Relaxed crystal structures

Mn3Cr3O8 (C2/m), relaxed in r2SCAN+U:
{"group": "C2/m", "cell": {"a": 10.343, "b": 5.976, "c": 5.904, "beta": 123.6}, "sites": [["Mn", "2a", 0, 0, 0], ["Mn", "4i", 0.3795, 0, 0.1234], ["Cr", "2c", 0, 0, 0.5], ["Cr", "4f", 0.25, 0.25, 0.5], ["O", "4i", 0.2325, 0, 0.7088], ["O", "4i", 0.2537, 0, 0.2842], ["O", "8j", 0.0177, 0.2195, 0.2603]]}

Mg2MnCrO6 (P1), relaxed in r2SCAN+U:
{"group": "P1", "cell": {"a": 4.93, "b": 4.949, "c": 5.369, "alpha": 90.94, "beta": 116.65, "gamma": 119.22}, "sites": [["Mg", "1a", 0, 0, 0], ["Mg", "1a", 0.4294, 0.7082, 0.1516], ["Mn", "1a", 0.0269, 0.5133, 0.5441], ["Cr", "1a", 0.4043, 0.1906, 0.6056], ["O", "1a", 0.2011, 0.401, 0.3381], ["O", "1a", 0.2304, 0.3124, 0.8058], ["O", "1a", 0.4963, 0.9187, 0.802], ["O", "1a", 0.5436, 0.1408, 0.3402], ["O", "1a", 0.9006, 0.5849, 0.8126], ["O", "1a", 0.9297, 0.7901, 0.3381]]}

LiMnCrO4 (Pmc21), relaxed in r2SCAN+U:
{"group": "Pmc2_1", "cell": {"a": 2.898, "b": 4.972, "c": 9.187}, "sites": [["Li", "2b", 0.5, 0.1917, 0.06], ["Cr", "2a", 0, 0.7156, 0.1448], ["Mn", "2b", 0.5, 0.7899, 0.8661], ["O", "2a", 0, 0.9643, 0.974], ["O", "2b", 0.5, 0.5543, 0.0284], ["O", "2a", 0, 0.3832, 0.2688], ["O", "2b", 0.5, 0.0735, 0.7305]]}

LiMnCrO4 (P2/m), relaxed in r2SCAN+U:
{"group": "P2/m", "cell": {"a": 5.006, "b": 2.868, "c": 5.123, "beta": 108.96}, "sites": [["Mn", "1a", 0, 0, 0], ["Cr", "1e", 0.5, 0.5, 0], ["Li", "1f", 0, 0.5, 0.5], ["O", "2m", 0.7541, 0, 0.2134], ["O", "2n", 0.2226, 0.5, 0.2059]]}
